Relaxed crystal structures

Ba2GdWO6 (C2/m), relaxed in r2SCAN+U:
{"group": "C2/m", "cell": {"a": 10.295, "b": 6.028, "c": 6.049, "beta": 125.77}, "sites": [["Ba", "4i", 0.2491, 0, 0.7453], ["Gd", "2a", 0, 0, 0], ["W", "2d", 0, 0.5, 0.5], ["O", "4i", 0.2725, 0, 0.2295], ["O", "8j", 0.0228, 0.2635, 0.288]]}

Mg2MnWO6 (Pc), relaxed in r2SCAN+U:
{"group": "Pn", "cell": {"a": 5.167, "b": 5.337, "c": 7.599, "beta": 89.7}, "sites": [["Mn", "2a", 0.99, 0.7915, 0.25], ["Mg", "2a", 0.0054, 0.7, 0.7716], ["Mg", "2a", 0.0016, 0.2603, -0.0009], ["W", "2a", 0.4994, 0.7693, -0.0076], ["O", "2a", 0.1313, 0.1819, 0.2517], ["O", "2a", 0.8855, 0.3195, 0.7237], ["O", "2a", 0.6511, 0.0813, 0.0616], ["O", "2a", 0.3115, 0.4819, 0.9062], ["O", "2a", 0.1989, 0.9543, 0.9244], ["O", "2a", 0.8185, 0.5972, 0.0329]]}

Mg2MnWO6 (P21/c), relaxed in r2SCAN+U:
{"group": "P2_1/n", "cell": {"a": 5.165, "b": 5.327, "c": 7.78, "beta": 89.88}, "sites": [["Mg", "4e", 0.9997, 0.0409, 0.2255], ["Mn", "2c", 0, 0.5, 0], ["W", "2b", 0.5, 0, 0], ["O", "4e", 0.1311, 0.3991, 0.2762], ["O", "4e", 0.6563, 0.2952, 0.0988], ["O", "4e", 0.1829, 0.1691, 0.9561]]}

Zn2MnWO6 (R3), relaxed in r2SCAN+U:
{"group": "R3", "cell": {"a": 5.243, "c": 13.805}, "sites": [["Zn", "3a", 0, 0, 0.143], ["Zn", "3a", 0, 0, 0.866], ["Mn", "3a", 0, 0, 0.6349], ["W", "3a", 0, 0, 0.3541], ["O", "9b", 0.2963, 0.0221, 0.2579], ["O", "9b", 0.0238, 0.701, 0.4195]]}
